Relaxed crystal structures

ZrMoGa3 (P63/mmc), relaxed in r2SCAN:
{"group": "P6_3/mmc", "cell": {"a": 6.122, "c": 5.509}, "sites": [["Zr", "2c", "1/3", "2/3", 0.25], ["Mo", "2a", 0, 0, 0], ["Ga", "6h", 0.8001, 0.6002, 0.25]]}

ZrMoGa3 (Cmme), relaxed in r2SCAN:
{"group": "Cmme", "cell": {"a": 9.184, "b": 5.263, "c": 6.909}, "sites": [["Mo", "4a", 0.25, 0, 0], ["Zr", "4g", 0, 0.25, 0.3192], ["Ga", "4g", 0, 0.25, 0.9242], ["Ga", "8n", 0.3193, 0.25, 0.344]]}

ZrMoGa3 (Cmmm), relaxed in r2SCAN:
{"group": "Cmmm", "cell": {"a": 22.717, "b": 3.842, "c": 3.889}, "sites": [["Mo", "2a", 0, 0, 0], ["Mo", "2c", 0.5, 0, 0.5], ["Ga", "4g", 0.4104, 0, 0], ["Ga", "4h", 0.089, 0, 0.5], ["Zr", "4g", 0.1845, 0, 0], ["Ga", "4h", 0.2857, 0, 0.5]]}

ZrMoGa3 (Pmma), relaxed in r2SCAN:
{"group": "Pmma", "cell": {"a": 3.806, "b": 3.933, "c": 22.589}, "sites": [["Mo", "2e", 0.25, 0, 0.0516], ["Mo", "2f", 0.25, 0.5, 0.9523], ["Ga", "2f", 0.25, 0.5, 0.139], ["Ga", "2e", 0.25, 0, 0.8616], ["Zr", "2e", 0.25, 0, 0.2336], ["Ga", "2f", 0.25, 0.5, 0.7511], ["Ga", "2f", 0.25, 0.5, 0.34], ["Ga", "2e", 0.25, 0, 0.66], ["Zr", "2f", 0.25, 0.5, 0.562], ["Ga", "2e", 0.25, 0, 0.4623]]}

ZrMoGa3 (Cm), relaxed in r2SCAN:
{"group": "Cm", "cell": {"a": 5.491, "b": 9.085, "c": 54.075, "beta": 92.19}, "sites": [["Zr", "2a", 0, 0, 0.001], ["Ga", "2a", 0.4983, 0, 0.9954], ["Zr", "2a", 0.4851, 0, 0.0494], ["Ga", "2a", -0.0136, 0, 0.0509], ["Zr", "2a", 0.0004, 0, 0.1008], ["Ga", "2a", 0.5009, 0, 0.1007], ["Zr", "2a", 0.5208, 0, 0.1517], ["Ga", "2a", 0.0207, 0, 0.1517], ["Zr", "2a", 0.0406, 0, 0.2025], ["Ga", "2a", 0.5405, 0, 0.2024], ["Zr", "2a", 0.5594, 0, 0.2533], ["Ga", "2a", 0.0594, 0, 0.2533], ["Zr", "2a", 0.0782, 0, 0.3042], ["Ga", "2a", 0.5781, 0, 0.3041], ["Zr", "2a", 0.5971, 0, 0.3549], ["Ga", "2a", 0.0971, 0, 0.355], ["Zr", "2a", 0.1162, 0, 0.4058], ["Ga", "2a", 0.6162, 0, 0.4058], ["Zr", "2a", 0.6351, 0, 0.4567], ["Ga", "2a", 0.1351, 0, 0.4566], ["Zr", "2a", 0.154, 0, 0.5075], ["Ga", "2a", 0.654, 0, 0.5075], ["Zr", "2a", 0.6727, 0, 0.5584], ["Ga", "2a", 0.1728, 0, 0.5583], ["Zr", "2a", 0.1917, 0, 0.6092], ["Ga", "2a", 0.6919, 0, 0.6092], ["Zr", "2a", 0.7112, 0, 0.6599], ["Ga", "2a", 0.2116, 0, 0.6603], ["Zr", "2a", 0.2331, 0, 0.7121], ["Ga", "2a", 0.7319, 0, 0.7103], ["Zr", "2a", 0.7668, 0, 0.7604], ["Ga", "2a", 0.2696, 0, 0.7651], ["Ga", "4b", 0.2187, 0.2569, 0.0231], ["Ga", "4b", 0.2424, 0.2496, 0.075], ["Ga", "4b", 0.2609, 0.2498, 0.1262], ["Ga", "4b", 0.2806, 0.2501, 0.177], ["Ga", "4b", 0.2998, 0.2501, 0.228], ["Ga", "4b", 0.3187, 0.25, 0.2787], ["Ga", "4b", 0.3376, 0.25, 0.3295], ["Ga", "4b", 0.3566, 0.25, 0.3804], ["Ga", "4b", 0.3756, 0.25, 0.4312], ["Ga", "4b", 0.3946, 0.25, 0.4821], ["Ga", "4b", 0.4135, 0.2501, 0.5328], ["Ga", "4b", 0.4324, 0.25, 0.5836], ["Ga", "4b", 0.4514, 0.25, 0.6345], ["Ga", "4b", 0.4692, 0.2499, 0.685], ["Ga", "4b", 0.4865, 0.2489, 0.7355], ["Ga", "4b", 0.4884, 0.2537, 0.7864], ["Mo", "2a", 0.106, 0, 0.8112], ["Mo", "2a", 0.5966, 0, 0.8097], ["Mo", "4b", 0.2727, 0.2497, 0.8326], ["Mo", "2a", 0.4586, 0, 0.8567], ["Mo", "2a", 0.9522, 0, 0.8565], ["Mo", "4b", 0.1273, 0.2496, 0.8793], ["Mo", "2a", 0.3064, 0, 0.9035], ["Mo", "2a", 0.808, 0, 0.9037], ["Mo", "4b", 0.4787, 0.2517, 0.9265], ["Mo", "2a", 0.169, 0, 0.9509], ["Mo", "2a", 0.6608, 0, 0.95], ["Mo", "4b", 0.3218, 0.2529, 0.9731]]}

ZrMo2Ga4 (I4/mmm), no spin, relaxed in r2SCAN:
{"group": "I4/mmm", "cell": {"a": 6.5, "c": 5.329}, "sites": [["Zr", "2a", 0, 0, 0], ["Mo", "4d", 0, 0.5, 0.25], ["Ga", "8h", 0.3045, 0.3045, 0]]}

ZrMoGa3 (P6222), relaxed in r2SCAN:
{"group": "P6_222", "cell": {"a": 5.275, "c": 20.784}, "sites": [["Mo", "3a", 0, 0, 0], ["Mo", "3c", 0.5, 0, 0], ["Zr", "6f", 0.5, 0, 0.2324], ["Ga", "6f", 0.5, 0, 0.3629], ["Ga", "12k", 0.8155, 0.1267, 0.117]]}

ZrMoGa3 (I4/m), no spin, relaxed in r2SCAN:
{"group": "I4/m", "cell": {"a": 9.269, "c": 7.738}, "sites": [["Mo", "8h", 0.0825, 0.241, 0], ["Zr", "8h", 0.4185, 0.2856, 0], ["Ga", "4c", 0, 0.5, 0], ["Ga", "4e", 0, 0, 0.2097], ["Ga", "16i", 0.2808, 0.1122, 0.2421]]}

ZrMoGa3 (P-1), relaxed in r2SCAN:
{"group": "P-1", "cell": {"a": 5.499, "b": 5.312, "c": 53.881, "alpha": 90.95, "beta": 90.56, "gamma": 59.01}, "sites": [["Zr", "2i", 0.1983, 0.687, 0.0119], ["Ga", "2i", 0.6547, 0.8105, 0.0148], ["Ga", "2i", 0.1789, 0.1917, 0.0384], ["Ga", "2i", 0.6986, 0.1961, 0.0398], ["Zr", "2i", 0.6985, 0.6873, 0.0639], ["Ga", "2i", 0.2001, 0.6841, 0.0639], ["Ga", "2i", 0.204, 0.1833, 0.0902], ["Ga", "2i", 0.6983, 0.1833, 0.09], ["Zr", "2i", 0.2005, 0.6896, 0.1149], ["Ga", "2i", 0.7068, 0.678, 0.1151], ["Ga", "2i", 0.2023, 0.1917, 0.1408], ["Ga", "2i", 0.7017, 0.1918, 0.1409], ["Zr", "2i", 0.7017, 0.6971, 0.1661], ["Ga", "2i", 0.2051, 0.6907, 0.1661], ["Ga", "2i", 0.2023, 0.2006, 0.1916], ["Ga", "2i", 0.7029, 0.2007, 0.1917], ["Zr", "2i", 0.2023, 0.7059, 0.2171], ["Ga", "2i", 0.7037, 0.7034, 0.217], ["Ga", "2i", 0.2034, 0.2094, 0.2425], ["Ga", "2i", 0.7027, 0.2097, 0.2425], ["Zr", "2i", 0.7038, 0.7141, 0.2679], ["Ga", "2i", 0.2044, 0.7135, 0.2684], ["Ga", "2i", 0.2024, 0.218, 0.2932], ["Ga", "2i", 0.7028, 0.218, 0.2931], ["Zr", "2i", 0.2071, 0.7219, 0.3203], ["Ga", "2i", 0.7058, 0.7231, 0.3185], ["Ga", "2i", 0.2028, 0.2239, 0.3438], ["Ga", "2i", 0.7012, 0.228, 0.3438], ["Zr", "2i", 0.7228, 0.7294, 0.3688], ["Ga", "2i", 0.2243, 0.7294, 0.3735], ["Ga", "2i", 0.1837, 0.2401, 0.3947], ["Ga", "2i", 0.6909, 0.2263, 0.3947], ["Mo", "2i", 0.0401, 0.738, 0.4196], ["Mo", "2i", 0.5309, 0.7373, 0.4182], ["Mo", "2i", 0.9504, 0.2408, 0.4409], ["Mo", "2i", 0.4501, 0.2417, 0.441], ["Mo", "2i", 0.3775, 0.7451, 0.4651], ["Mo", "2i", 0.8717, 0.745, 0.465], ["Mo", "2i", 0.7891, 0.2479, 0.4878], ["Mo", "2i", 0.2883, 0.2489, 0.4876]]}

ZrMoGa3 (Cc), no spin, relaxed in r2SCAN:
{"group": "Cc", "cell": {"a": 5.39, "b": 9.143, "c": 7.089, "beta": 111.09}, "sites": [["Zr", "4a", 0.055, 0.0598, 0.11], ["Mo", "4a", 0.9517, 0.686, 0.8962], ["Ga", "4a", 0.6467, 0.0618, 0.27], ["Ga", "4a", 0.3854, 0.6929, 0.7253], ["Ga", "4a", 0.3729, 0.8668, 0.0082]]}

ZrMoGa3 (C2), relaxed in PBEsol:
{"group": "C2", "cell": {"a": 9.088, "b": 5.281, "c": 8.182, "beta": 125.63}, "sites": [["Zr", "4c", 0.2222, 0, 0.0942], ["Mo", "4c", 0.6337, 0.2635, 0.374], ["Ga", "4c", 0.3364, 0.4875, 0.2977], ["Ga", "4c", 0.5615, 0.7424, 0.2609], ["Ga", "2a", 0, 0.5758, 0], ["Ga", "2b", 0, 0.4469, 0.5]]}

ZrMoGa3 (C2/c), relaxed in PBEsol:
{"group": "C2/c", "cell": {"a": 9.019, "b": 5.327, "c": 13.732, "beta": 83.02}, "sites": [["Zr", "8f", 0.1775, 0.3316, 0.2065], ["Mo", "8f", 0.4544, 0.5952, 0.0807], ["Ga", "8f", 0.2002, 0.8183, 0.0978], ["Ga", "8f", 0.4512, 0.0796, 0.1067], ["Ga", "4e", 0, 0.881, 0.25], ["Ga", "4c", 0.25, 0.25, 0]]}

ZrMoGa3 (Pc), relaxed in PBEsol:
{"group": "Pc", "cell": {"a": 5.314, "b": 13.226, "c": 5.29, "beta": 120.48}, "sites": [["Zr", "2a", 0.18, 0.9209, 0.36], ["Zr", "2a", 0.8288, 0.8186, 0.6519], ["Mo", "2a", 0.6863, 0.4401, 0.3933], ["Mo", "2a", 0.3222, 0.3272, 0.6341], ["Ga", "2a", 0.6963, 0.006, 0.3596], ["Ga", "2a", 0.2068, 0.5159, 0.3908], ["Ga", "2a", 0.3377, 0.7229, 0.6384], ["Ga", "2a", 0.8435, 0.2602, 0.6476], ["Ga", "2a", 0.4103, 0.8677, -0.0007], ["Ga", "2a", 0.854, 0.3784, 0.0376]]}

ZrMoGa3 (C2), relaxed in r2SCAN:
{"group": "C2", "cell": {"a": 9.124, "b": 5.317, "c": 8.223, "beta": 125.46}, "sites": [["Zr", "4c", 0.2221, 0, 0.0957], ["Mo", "4c", 0.632, 0.2618, 0.3748], ["Ga", "4c", 0.3345, 0.4891, 0.296], ["Ga", "4c", 0.5617, 0.7415, 0.2625], ["Ga", "2a", 0, 0.5717, 0], ["Ga", "2b", 0, 0.4429, 0.5]]}

ZrGa3 (I4/mmm), no spin, relaxed in r2SCAN:
{"group": "I4/mmm", "cell": {"a": 3.883, "c": 9.12}, "sites": [["Zr", "2a", 0, 0, 0], ["Ga", "2b", 0, 0, 0.5], ["Ga", "4d", 0, 0.5, 0.25]]}

ZrMoGa3 (C2/m), relaxed in r2SCAN:
{"group": "C2/m", "cell": {"a": 8.461, "b": 6.57, "c": 12.344, "beta": 106.26}, "sites": [["Zr", "4i", 0.1838, 0, 0.4752], ["Zr", "4i", 0.2662, 0, 0.1721], ["Mo", "4i", 0.0905, 0, 0.741], ["Mo", "4i", 0.3638, 0, 0.9129], ["Ga", "8j", 0.0732, 0.3037, 0.6026], ["Ga", "8j", 0.0915, 0.1964, 0.9335], ["Ga", "8j", 0.1276, 0.3036, 0.2792]]}

ZrGa2 (Imma), no spin, relaxed in r2SCAN:
{"group": "Imma", "cell": {"a": 4.001, "b": 6.605, "c": 7.911}, "sites": [["Zr", "4e", 0, 0.25, 0.0723], ["Ga", "8h", 0, 0.0506, 0.6544]]}

ZrMoGa3 (C2/m), relaxed in PBEsol:
{"group": "C2/m", "cell": {"a": 8.415, "b": 6.531, "c": 12.27, "beta": 106.26}, "sites": [["Zr", "4i", 0.1836, 0, 0.4756], ["Zr", "4i", 0.2663, 0, 0.1722], ["Mo", "4i", 0.0909, 0, 0.741], ["Mo", "4i", 0.3636, 0, 0.9128], ["Ga", "8j", 0.0734, 0.304, 0.6025], ["Ga", "8j", 0.0915, 0.1971, 0.933], ["Ga", "8j", 0.128, 0.3028, 0.2795]]}
